Relaxed structures from a DFT study of As on N's site at the threading screw (c-type) dislocation in GaN (P63mc)

They can include metastable forms and reference structures, such as a clean host or a free molecule. Learned potentials proposed many of the starting structures, and made any amorphous part.

The defect in the dipole's cell (AsGa336N335), relaxed in r2SCAN:
672
Lattice="17.5781 -19.2567 2.5678 20.6375 19.2567 -2.5087 0 0 10.3674" pbc="T T T"
N 15.405 13.273 -1.383
N 16.975 10.523 -1.334
N 23.313 10.57 -1.309
N 24.899 13.333 -1.297
N 20.143 10.551 -1.243
N 18.559 13.306 -1.185
N 21.728 13.325 -1.163
N 23.302 16.094 -0.993
Ga 13.749 8.693 -0.909
Ga 26.52 8.738 -0.901
N 20.134 16.08 -0.947
Ga 15.356 11.433 -0.79
Ga 15.342 5.947 -0.654
Ga 24.908 6.009 -0.692
Ga 16.943 8.695 -0.679
Ga 23.324 8.737 -0.674
Ga 24.926 11.481 -0.739
Ga 20.134 8.717 -0.598
Ga 18.541 11.454 -0.615
Ga 21.732 11.473 -0.599
Ga 16.95 14.196 -0.565
Ga 18.538 5.962 -0.507
Ga 21.727 5.982 -0.515
Ga 20.136 14.21 -0.459
Ga 23.326 14.223 -0.512
N 4.252 3.24 -0.252
Ga 16.948 3.213 -0.324
Ga 20.136 3.227 -0.276
Ga 23.315 3.25 -0.346
Ga 18.542 16.953 -0.238
Ga 21.717 16.965 -0.226
Ga 12.196 0.463 0.021
Ga 15.379 0.467 -0.006
Ga 18.556 0.47 0.008
Ga 21.717 0.485 0.019
Ga 24.858 0.514 -0.015
N 32.811 3.211 -0.007
N 7.498 3.229 0.06
N 9.265 0.389 0.233
Ga 2.636 2.288 0.23
Ga 23.382 -2.267 0.398
Ga 5.83 2.286 0.353
Ga 34.461 2.262 0.376
N 28.291 -3.157 0.535
Ga 13.823 -2.283 0.481
N 9.053 5.946 0.507
N 31.245 5.992 0.452
Ga 31.24 2.244 0.635
N 29.603 3.278 0.59
Ga 26.597 -2.206 0.653
N 10.619 8.697 0.705
N 29.658 8.742 0.721
Ga 24.98 -5.017 0.802
N 8.949 -3.143 0.772
N 10.74 3.212 0.811
Ga 32.872 5.021 0.832
N 7.432 -5.92 0.912
Ga 12.244 -5.021 0.904
Ga 10.635 -2.241 0.935
Ga 9.051 2.384 0.874
Ga 7.394 5.029 0.876
N 28.06 5.987 0.909
N 12.221 5.942 0.977
N 13.792 8.691 1.047
Ga 10.652 -7.765 1.133
Ga 26.567 -7.786 1.097
N 26.481 8.744 1.055
Ga 28.155 -5.005 1.214
N 31.462 -3.23 1.164
Ga 8.984 7.773 1.158
N 15.395 11.427 1.163
N 24.898 11.503 1.217
N 5.818 -3.162 1.311
N 26.445 3.244 1.303
Ga 29.727 5.069 1.283
N 15.369 5.918 1.302
N 24.878 5.986 1.261
N 16.964 8.682 1.275
N 23.303 8.735 1.279
N 18.554 11.462 1.338
Ga 9.065 -4.981 1.357
N 13.797 3.136 1.441
Ga 10.582 5.021 1.395
N 18.547 5.932 1.447
N 21.722 5.95 1.439
N 20.135 8.708 1.355
N 21.723 11.486 1.354
N 16.98 14.218 1.389
N 23.31 14.256 1.442
Ga 7.479 -7.765 1.489
Ga 29.74 -7.799 1.462
N 34.555 -3.186 1.525
Ga 12.162 7.782 1.544
Ga 28.114 7.821 1.528
N 20.14 14.237 1.495
Ga 29.854 -2.325 1.612
N 16.966 3.165 1.633
N 23.322 3.183 1.611
Ga 31.358 -5.082 1.702
N 7.166 -0.37 1.66
As 28.282 0.174 1.678
N 20.144 3.18 1.679
Ga 13.757 10.528 1.657
Ga 26.522 10.575 1.707
N 18.554 16.992 1.715
N 21.719 17.003 1.729
Ga 5.879 -5.028 1.779
N 4.173 -0.389 1.803
Ga 28.114 2.473 1.769
Ga 26.504 5.107 1.797
Ga 15.346 7.778 1.845
Ga 24.92 7.832 1.838
Ga 7.401 -2.251 1.885
N 1.043 -0.41 1.851
N 32.984 -0.392 1.862
N 36.112 -0.417 1.917
N 15.405 0.395 1.95
Ga 13.749 5.025 1.872
Ga 16.955 10.519 1.898
Ga 23.331 10.569 1.922
Ga 15.379 13.239 1.854
Ga 24.931 13.323 1.932
N 29.979 -0.422 2.023
N 12.247 0.291 1.976
N 18.571 0.419 1.964
N 21.735 0.426 1.975
N 24.911 0.39 1.965
Ga 18.544 7.788 1.999
Ga 21.735 7.808 1.997
Ga 20.141 10.547 1.988
Ga 18.548 13.284 2.045
Ga 12.226 2.219 2.056
Ga 16.946 5.04 2.1
Ga 23.33 5.063 2.076
Ga 21.736 13.305 2.068
N 18.615 -16.023 2.247
Ga 4.256 -2.278 2.185
Ga 32.956 -2.303 2.163
N 2.625 2.353 2.186
Ga 20.14 5.052 2.162
Ga 23.327 16.059 2.235
N 15.402 -16.029 2.299
N 17.009 -2.337 2.28
N 20.192 -2.33 2.268
Ga 8.806 0.343 2.308
Ga 15.376 2.288 2.32
Ga 24.932 2.305 2.274
N 34.459 2.343 2.337
N 5.808 2.381 2.302
Ga 20.135 16.041 2.282
N 13.833 -2.36 2.433
N 23.382 -2.34 2.359
Ga 18.556 2.3 2.399
Ga 21.74 2.311 2.397
N 17.003 -13.29 2.498
N 20.213 -13.288 2.51
N 18.606 -5.075 2.489
N 21.799 -5.075 2.546
N 13.794 -13.29 2.642
N 18.607 -10.552 2.606
N 17.008 -7.815 2.629
N 20.207 -7.814 2.622
N 15.416 -5.08 2.583
N 26.568 -2.456 2.644
Ga 2.614 0.463 2.587
Ga 5.723 0.475 2.583
N 31.25 2.409 2.613
N 23.426 -13.293 2.694
N 15.404 -10.553 2.678
N 21.812 -10.556 2.688
Ga 16.993 -0.454 2.703
Ga 20.155 -0.449 2.709
Ga 23.306 -0.444 2.737
Ga 34.547 0.442 2.685
Ga 31.528 0.542 2.718
Ga 37.684 0.455 2.665
Ga 17.02 -16.974 2.797
N 13.814 -7.812 2.79
N 23.402 -7.824 2.766
N 24.982 -5.108 2.756
Ga 13.84 -0.459 2.753
N 8.966 2.269 2.829
N 7.423 5.059 2.829
N 32.852 5.086 2.788
N 25.014 -10.56 2.924
N 12.206 -10.527 2.898
N 12.232 -5.089 2.856
N 10.679 -2.42 2.895
Ga 26.344 -0.581 2.899
Ga 18.603 -3.206 2.983
Ga 21.776 -3.203 3.027
Ga 4.206 3.213 2.975
Ga 15.419 -14.228 3.117
Ga 18.608 -14.223 3.057
Ga 21.794 -14.223 3.148
N 10.611 -7.766 3.09
N 26.598 -7.817 3.052
Ga 15.438 -3.211 3.067
Ga 10.717 -0.534 3.107
N 9.031 7.764 3.116
Ga 17.015 -11.474 3.234
Ga 20.198 -11.472 3.241
Ga 17.022 -5.964 3.205
Ga 20.196 -5.96 3.19
N 28.191 -5.095 3.169
Ga 24.933 -3.246 3.22
Ga 32.884 3.209 3.206
N 29.639 5.046 3.246
Ga 15.428 -8.721 3.338
Ga 18.608 -8.718 3.258
Ga 21.787 -8.721 3.331
Ga 23.365 -5.975 3.328
N 9.011 -4.988 3.318
Ga 7.379 3.179 3.273
Ga 13.828 -11.47 3.378
Ga 23.382 -11.474 3.408
N 29.785 -7.811 3.418
N 7.433 -7.748 3.446
Ga 13.852 -5.972 3.381
Ga 12.301 -3.239 3.362
N 10.627 4.969 3.357
N 29.894 -2.558 3.548
N 12.203 7.75 3.502
N 28.068 7.807 3.485
Ga 12.241 -8.698 3.562
Ga 24.969 -8.724 3.55
Ga 26.545 -5.975 3.628
N 31.424 -5.116 3.65
N 13.791 10.525 3.613
Ga 10.657 -11.449 3.666
Ga 10.655 -5.93 3.721
N 5.846 -4.976 3.737
Ga 28.152 -3.273 3.747
N 26.445 5.074 3.749
Ga 8.979 5.923 3.732
Ga 31.295 5.955 3.681
N 26.488 10.572 3.662
N 7.431 -2.169 3.844
N 27.938 2.329 3.775
N 13.794 4.985 3.83
N 15.376 7.762 3.8
N 24.889 7.82 3.791
N 15.383 13.293 3.805
Ga 9.064 -8.687 3.891
Ga 28.148 -8.723 3.883
Ga 29.636 3.219 3.855
N 21.723 7.798 3.95
Ga 10.571 8.695 3.933
Ga 29.703 8.726 3.948
N 16.969 10.531 3.851
N 20.14 10.553 3.941
N 23.311 10.571 3.875
N 24.897 13.333 3.887
Ga 9.081 -3.163 3.977
N 12.241 2.176 4.001
Ga 10.565 3.136 4.003
N 23.299 5.043 4.029
N 18.553 7.778 3.951
N 18.55 13.311 3.999
N 21.724 13.327 4.022
Ga 29.746 -5.981 4.052
Ga 7.479 -5.925 4.14
N 32.986 -2.278 4.111
N 4.258 -2.23 4.141
Ga 29.813 -0.716 4.13
N 16.964 5.011 4.054
N 20.136 5.027 4.115
Ga 28.104 5.98 4.134
N 24.863 2.279 4.223
Ga 12.153 5.929 4.205
N 20.122 16.084 4.237
N 23.297 16.095 4.191
N 15.38 2.246 4.273
Ga 13.749 8.695 4.275
Ga 26.52 8.736 4.284
Ga 31.401 -3.338 4.419
N 18.553 2.264 4.353
N 21.719 2.274 4.35
Ga 15.348 11.445 4.393
Ga 24.925 11.481 4.445
Ga 5.899 -3.173 4.537
N 2.654 0.504 4.54
N 5.854 0.537 4.515
Ga 26.482 3.286 4.548
Ga 15.342 5.948 4.53
Ga 24.909 6.006 4.496
Ga 16.941 8.699 4.505
Ga 23.323 8.737 4.511
N 34.522 0.482 4.64
N 37.688 0.493 4.619
Ga 20.133 8.718 4.586
Ga 18.537 11.458 4.569
Ga 21.73 11.474 4.585
Ga 16.938 14.205 4.618
N 13.773 -0.509 4.709
N 16.97 -0.492 4.657
N 20.145 -0.486 4.662
N 23.295 -0.486 4.69
N 31.365 0.424 4.661
Ga 13.74 3.199 4.664
Ga 18.538 5.963 4.677
Ga 21.727 5.981 4.668
Ga 20.13 14.213 4.725
Ga 23.324 14.224 4.672
N 17.015 -16.916 4.754
Ga 34.532 -3.236 4.751
N 26.371 -0.51 4.809
Ga 28.011 0.504 4.813
Ga 23.316 3.247 4.833
N 18.592 -3.23 4.937
Ga 7.51 -0.402 4.9
N 4.254 3.242 4.933
Ga 16.948 3.213 4.86
Ga 20.136 3.226 4.908
Ga 18.523 16.955 4.946
N 18.606 -14.174 5.011
N 15.389 -3.233 5.023
N 21.792 -3.23 4.984
Ga 4.264 -0.448 5.038
Ga 21.71 16.965 4.958
N 15.408 -14.177 5.072
N 21.803 -14.167 5.101
N 20.205 -5.969 5.144
Ga 1.069 -0.461 5.082
Ga 32.934 -0.512 5.1
Ga 36.108 -0.477 5.15
N 10.466 -0.405 5.087
N 17.006 -11.442 5.187
N 20.207 -11.441 5.194
N 18.607 -8.706 5.211
N 17.002 -5.969 5.159
N 24.985 -3.248 5.178
Ga 12.196 0.463 5.205
Ga 15.379 0.467 5.178
Ga 18.557 0.471 5.193
Ga 21.72 0.483 5.205
Ga 24.846 0.526 5.197
N 7.498 3.23 5.244
N 32.824 3.217 5.169
N 13.805 -11.44 5.333
N 15.403 -8.705 5.292
N 21.809 -8.712 5.285
N 13.795 -5.961 5.337
N 23.406 -5.979 5.285
N 12.166 -3.205 5.325
N 23.41 -11.452 5.362
N 9.265 0.389 5.418
Ga 2.638 2.289 5.414
Ga 15.427 -16.055 5.525
Ga 18.609 -16.049 5.476
N 12.2 -8.697 5.518
N 25.012 -8.723 5.507
Ga 17.001 -2.285 5.51
Ga 20.184 -2.282 5.498
Ga 5.831 2.287 5.537
N 10.61 -11.453 5.623
N 26.61 -5.967 5.589
Ga 23.365 -2.27 5.587
Ga 34.47 2.263 5.557
N 31.239 5.975 5.638
Ga 17.014 -13.302 5.727
Ga 20.195 -13.297 5.74
N 10.591 -5.931 5.68
Ga 18.605 -5.038 5.719
N 28.23 -3.193 5.702
Ga 13.822 -2.283 5.665
N 9.053 5.949 5.691
Ga 18.606 -10.547 5.836
N 9.021 -8.692 5.847
N 28.196 -8.732 5.841
Ga 15.423 -5.038 5.814
Ga 21.788 -5.036 5.776
Ga 26.538 -2.285 5.83
Ga 31.274 2.236 5.809
N 29.611 3.22 5.8
Ga 13.836 -13.298 5.869
Ga 23.378 -13.304 5.921
Ga 15.424 -10.546 5.908
Ga 21.79 -10.549 5.919
Ga 17.016 -7.793 5.86
Ga 20.2 -7.792 5.853
N 10.619 8.702 5.889
N 29.657 8.736 5.904
Ga 13.833 -7.789 6.021
Ga 23.383 -7.798 5.998
N 29.788 -5.96 6.01
Ga 24.963 -5.038 5.996
N 8.948 -3.143 5.956
N 10.741 3.213 5.995
Ga 32.875 5.019 6.018
Ga 12.241 -10.54 6.127
N 7.431 -5.921 6.096
Ga 12.243 -5.021 6.088
Ga 10.634 -2.242 6.12
Ga 9.052 2.385 6.058
Ga 7.394 5.031 6.06
N 28.064 5.971 6.089
Ga 24.977 -10.559 6.153
N 12.221 5.943 6.161
N 13.792 8.694 6.23
N 26.484 8.737 6.239
Ga 10.651 -7.766 6.317
Ga 26.563 -7.792 6.281
Ga 8.985 7.777 6.342
N 15.392 11.435 6.345
Ga 28.143 -5.015 6.4
N 31.384 -3.179 6.351
N 24.894 5.967 6.449
N 24.899 11.5 6.4
Ga 9.064 -4.981 6.541
N 5.816 -3.161 6.495
N 26.479 3.19 6.498
Ga 29.72 5.036 6.465
N 15.37 5.919 6.486
N 16.963 8.684 6.458
N 20.135 8.708 6.539
N 23.308 8.728 6.464
N 18.554 11.463 6.522
N 21.724 11.484 6.538
Ga 29.738 -7.797 6.644
N 13.798 3.137 6.625
Ga 10.582 5.023 6.579
N 18.548 5.933 6.631
N 21.724 5.952 6.622
N 16.98 14.223 6.572
N 23.311 14.255 6.626
Ga 7.478 -7.766 6.673
N 34.526 -3.174 6.708
Ga 29.728 -2.227 6.716
Ga 12.162 7.784 6.728
Ga 28.115 7.808 6.71
N 20.14 14.237 6.678
N 7.164 -0.37 6.844
N 28.283 0.364 6.824
N 16.967 3.165 6.817
N 23.322 3.19 6.791
Ga 13.757 10.532 6.841
Ga 31.328 -5.048 6.884
Ga 28.14 2.31 6.928
N 20.146 3.18 6.863
Ga 26.524 10.571 6.89
N 18.555 16.994 6.898
N 21.719 17.003 6.912
Ga 5.878 -5.028 6.963
N 1.032 -0.409 7.036
N 4.169 -0.389 6.987
Ga 26.525 5.068 6.976
Ga 15.346 7.78 7.028
Ga 24.927 7.82 7.02
Ga 15.376 13.249 7.033
Ga 7.399 -2.251 7.069
N 32.903 -0.385 7.062
N 36.082 -0.413 7.106
N 29.582 -0.278 7.11
N 15.408 0.395 7.134
N 18.579 0.419 7.148
N 24.936 0.43 7.141
Ga 13.749 5.026 7.056
Ga 16.953 10.522 7.081
Ga 23.333 10.565 7.105
Ga 24.931 13.321 7.115
N 12.248 0.291 7.16
N 21.758 0.427 7.161
Ga 12.227 2.22 7.239
Ga 18.544 7.789 7.182
Ga 21.736 7.808 7.181
Ga 20.141 10.547 7.171
Ga 18.548 13.285 7.228
Ga 32.91 -2.302 7.347
Ga 16.947 5.041 7.283
Ga 20.141 5.052 7.345
Ga 23.332 5.066 7.259
Ga 21.737 13.304 7.251
N 18.617 -16.021 7.431
Ga 4.253 -2.278 7.369
N 2.623 2.352 7.37
Ga 23.328 16.059 7.418
N 15.408 -16.027 7.482
N 17.012 -2.337 7.464
N 20.202 -2.328 7.453
N 23.405 -2.321 7.546
Ga 8.806 0.343 7.492
Ga 15.377 2.288 7.503
Ga 24.933 2.328 7.459
N 34.45 2.344 7.518
N 5.808 2.381 7.486
Ga 20.135 16.042 7.465
N 13.835 -2.361 7.617
Ga 18.558 2.3 7.583
Ga 21.744 2.312 7.58
N 17.005 -13.289 7.682
N 20.215 -13.285 7.694
N 18.61 -5.073 7.673
N 21.807 -5.066 7.73
N 13.795 -13.29 7.826
N 18.609 -10.55 7.79
N 17.01 -7.814 7.813
N 20.211 -7.809 7.806
N 15.417 -5.08 7.767
N 26.638 -2.37 7.796
Ga 2.608 0.463 7.771
Ga 5.721 0.475 7.766
Ga 37.667 0.454 7.849
N 31.242 2.427 7.803
N 23.427 -13.29 7.878
N 15.404 -10.552 7.862
N 21.815 -10.549 7.873
Ga 13.842 -0.459 7.937
Ga 16.998 -0.454 7.886
Ga 26.531 -0.458 7.874
Ga 20.169 -0.446 7.891
Ga 23.348 -0.431 7.929
Ga 34.501 0.444 7.872
Ga 31.392 0.547 7.854
Ga 17.024 -16.973 7.982
N 13.813 -7.814 7.973
N 23.411 -7.806 7.952
N 12.232 -5.089 8.04
N 25.003 -5.057 7.951
N 8.965 2.27 8.013
N 7.423 5.06 8.013
N 32.852 5.083 7.975
N 25.017 -10.553 8.109
N 12.204 -10.533 8.082
N 10.679 -2.42 8.079
Ga 18.61 -14.221 8.241
N 26.602 -7.8 8.237
Ga 18.61 -3.203 8.167
Ga 21.796 -3.192 8.211
Ga 4.205 3.213 8.159
Ga 15.421 -14.227 8.301
Ga 21.795 -14.221 8.332
N 10.61 -7.768 8.274
Ga 15.44 -3.211 8.251
Ga 10.717 -0.534 8.29
N 9.031 7.765 8.299
Ga 17.016 -11.472 8.417
Ga 20.201 -11.468 8.425
Ga 18.611 -8.715 8.442
Ga 17.024 -5.963 8.389
Ga 20.204 -5.955 8.373
N 28.202 -5.063 8.361
Ga 24.993 -3.172 8.405
Ga 32.882 3.203 8.399
N 29.641 5.068 8.422
Ga 15.429 -8.721 8.522
Ga 21.794 -8.711 8.515
Ga 23.383 -5.949 8.512
N 9.011 -4.989 8.502
Ga 12.301 -3.24 8.546
Ga 7.379 3.179 8.456
N 10.627 4.97 8.541
Ga 13.829 -11.47 8.562
Ga 23.384 -11.47 8.592
N 7.434 -7.75 8.63
N 29.786 -7.803 8.601
Ga 13.852 -5.973 8.564
Ga 12.24 -8.701 8.746
Ga 24.973 -8.714 8.735
N 29.928 -2.476 8.675
N 12.203 7.75 8.686
N 28.069 7.812 8.667
Ga 10.654 -11.459 8.848
Ga 26.555 -5.954 8.813
N 31.418 -5.092 8.833
N 13.793 10.522 8.797
N 26.489 10.573 8.845
Ga 10.655 -5.931 8.904
N 5.846 -4.978 8.921
Ga 28.196 -3.232 8.926
N 27.949 2.358 8.88
N 26.451 5.079 8.929
Ga 8.979 5.924 8.915
Ga 31.298 5.963 8.862
N 7.431 -2.17 9.028
Ga 29.654 3.248 9.012
N 13.794 4.984 9.013
N 15.377 7.76 8.984
N 24.89 7.821 8.973
Ga 9.064 -8.691 9.074
Ga 28.15 -8.717 9.067
N 18.555 7.776 9.134
N 21.724 7.798 9.133
Ga 10.572 8.696 9.116
Ga 29.705 8.729 9.131
Ga 29.751 -5.974 9.239
Ga 9.081 -3.163 9.16
Ga 29.719 -0.674 9.224
N 12.241 2.176 9.184
Ga 10.565 3.136 9.187
N 16.964 5.011 9.237
N 23.299 5.045 9.212
Ga 7.479 -5.927 9.323
N 32.993 -2.269 9.294
N 4.259 -2.231 9.324
N 20.136 5.027 9.298
Ga 28.107 5.989 9.319
N 24.864 2.294 9.411
Ga 12.152 5.929 9.388
N 15.379 2.246 9.457
N 18.553 2.265 9.537
N 21.719 2.277 9.533
Ga 31.4 -3.307 9.59
Ga 5.9 -3.174 9.72
N 2.652 0.503 9.723
N 5.853 0.537 9.698
Ga 26.478 3.3 9.715
N 16.969 -0.492 9.84
N 20.143 -0.485 9.844
N 26.342 -0.469 9.815
N 31.306 0.405 9.813
N 34.507 0.485 9.82
N 37.683 0.493 9.801
Ga 27.953 0.614 9.763
Ga 13.74 3.199 9.847
N 17.011 -16.916 9.938
Ga 34.533 -3.232 9.935
N 13.773 -0.509 9.893
N 23.288 -0.479 9.878
N 18.596 -3.229 10.121
Ga 7.51 -0.402 10.083
N 18.606 -14.175 10.195
N 15.39 -3.232 10.207
N 21.803 -3.226 10.167
Ga 4.263 -0.448 10.221
N 15.408 -14.18 10.256
N 21.803 -14.166 10.285
N 17.004 -5.968 10.342
N 20.21 -5.967 10.327
Ga 1.065 -0.46 10.264
Ga 32.901 -0.499 10.264
Ga 36.097 -0.474 10.328
N 10.466 -0.405 10.27
N 17.007 -11.443 10.371
N 20.208 -11.439 10.378
N 18.609 -8.705 10.395
N 25.036 -3.205 10.365
N 13.806 -11.44 10.517
N 23.411 -11.45 10.546
N 15.405 -8.705 10.476
N 21.813 -8.707 10.468
N 13.796 -5.961 10.52
N 23.419 -5.964 10.467
N 12.167 -3.205 10.509
Ga 15.421 -16.059 10.709
Ga 18.606 -16.05 10.66
N 12.201 -8.695 10.701
N 25.016 -8.718 10.691
Ga 17.003 -2.285 10.693
Ga 20.19 -2.281 10.679
N 10.612 -11.447 10.804
N 26.625 -5.955 10.771
Ga 17.014 -13.303 10.911
Ga 20.195 -13.297 10.923
N 10.592 -5.93 10.863
Ga 18.607 -5.037 10.902
Ga 18.607 -10.546 11.02
N 9.022 -8.69 11.03
N 28.198 -8.73 11.024
Ga 17.017 -7.792 11.044
Ga 20.202 -7.791 11.036
Ga 15.425 -5.038 10.997
Ga 21.794 -5.033 10.958
Ga 13.836 -13.299 11.053
Ga 23.378 -13.303 11.104
Ga 15.425 -10.546 11.092
Ga 21.792 -10.546 11.102
Ga 13.834 -7.788 11.204
Ga 23.388 -7.79 11.179
N 29.799 -5.961 11.196
Ga 24.978 -10.556 11.336
Ga 12.243 -10.537 11.309
